Relaxed point defects in CuAlO2 (R-3m)

Each is one defect in a periodic cell, named by the atoms that it adds and removes. Nearby atoms may have rearranged, and its site needn't be the most stable one. Unless it was free, the lattice is the bulk crystal's, which may come from another functional.

One O vacancy (Al25Cu25O49), relaxed in r2SCAN:
99
Lattice="-7.1123 -4.1063 5.6476 0 8.2126 5.6476 -7.1123 4.1063 -5.6476" pbc="T T T"
Cu -7.112 4.106 -5.271
Al -8.56 3.27 -2.869
Al -5.665 3.27 -2.869
Al -7.112 5.778 -2.869
O -9.956 2.464 -1.866
O -7.112 2.508 -1.931
O -4.268 2.464 -1.866
O -8.496 4.905 -1.931
O -5.728 4.905 -1.931
O -7.112 7.39 -1.866
Cu -8.527 0 -0.001
Cu -5.697 0 -0.001
Cu -9.949 2.469 -0.006
Cu -7.112 2.492 -0.036
Cu -4.276 2.469 -0.006
Cu -8.51 4.913 -0.036
Cu -5.715 4.913 -0.036
Cu -2.848 4.934 -0.001
Cu -7.112 7.381 -0.006
Cu -4.263 7.385 -0.001
O -7.112 2.464 1.842
O -8.535 4.927 1.842
O -5.69 4.927 1.842
O -11.355 -0.002 1.856
O -8.53 0 1.861
O -5.694 0 1.861
O -2.87 -0.002 1.856
O -12.792 2.486 1.856
O -9.954 2.465 1.854
O -4.27 2.465 1.854
O -1.433 2.486 1.856
O -11.377 4.931 1.861
O -2.847 4.931 1.861
O -9.959 7.387 1.861
O -7.112 7.388 1.854
O -4.266 7.387 1.861
O -8.549 9.835 1.856
O -5.676 9.835 1.856
Al -9.944 -0.828 2.827
Al -7.112 -0.822 2.825
Al -4.281 -0.828 2.827
Al -11.375 1.645 2.81
Al -8.532 1.645 2.82
Al -5.693 1.645 2.82
Al -2.85 1.645 2.81
Al -12.801 4.121 2.827
Al -9.954 4.108 2.82
Al -7.112 4.106 2.81
Al -4.27 4.108 2.82
Al -1.423 4.121 2.827
Al -11.381 6.571 2.825
Al -8.534 6.567 2.82
Al -5.69 6.567 2.82
Al -2.844 6.571 2.825
Al -9.97 9.026 2.827
Al -7.112 9.028 2.81
Al -4.255 9.026 2.827
O -8.532 -1.638 3.795
O -5.693 -1.638 3.795
O -9.962 0.823 3.785
O -7.112 0.827 3.788
O -4.262 0.823 3.785
O -11.38 3.279 3.785
O -8.532 3.287 3.783
O -5.692 3.287 3.783
O -2.844 3.279 3.785
O -12.797 5.749 3.795
O -9.952 5.746 3.788
O -7.112 5.746 3.783
O -4.272 5.746 3.788
O -1.428 5.749 3.795
O -11.378 8.208 3.795
O -8.53 8.216 3.785
O -5.694 8.216 3.785
O -2.847 8.208 3.795
Cu -8.517 -1.66 5.65
Cu -5.707 -1.66 5.65
Cu -4.264 0.828 5.647
Cu -2.849 3.279 5.647
Cu -12.809 5.773 5.65
Cu -1.416 5.773 5.65
Cu -11.404 8.206 5.65
Cu -2.821 8.206 5.65
Cu -7.112 0.837 5.654
Cu -8.527 3.29 5.653
Cu -5.698 3.29 5.653
Cu -9.944 5.741 5.654
Cu -7.112 5.739 5.653
Cu -4.281 5.741 5.654
O -7.112 0.835 7.518
O -8.531 3.287 7.52
O -5.693 3.287 7.52
O -9.945 5.742 7.518
O -7.112 5.745 7.52
O -4.279 5.742 7.518
Al -7.112 2.487 8.51
Al -8.514 4.916 8.51
Al -5.71 4.916 8.51
O -7.112 4.106 9.501
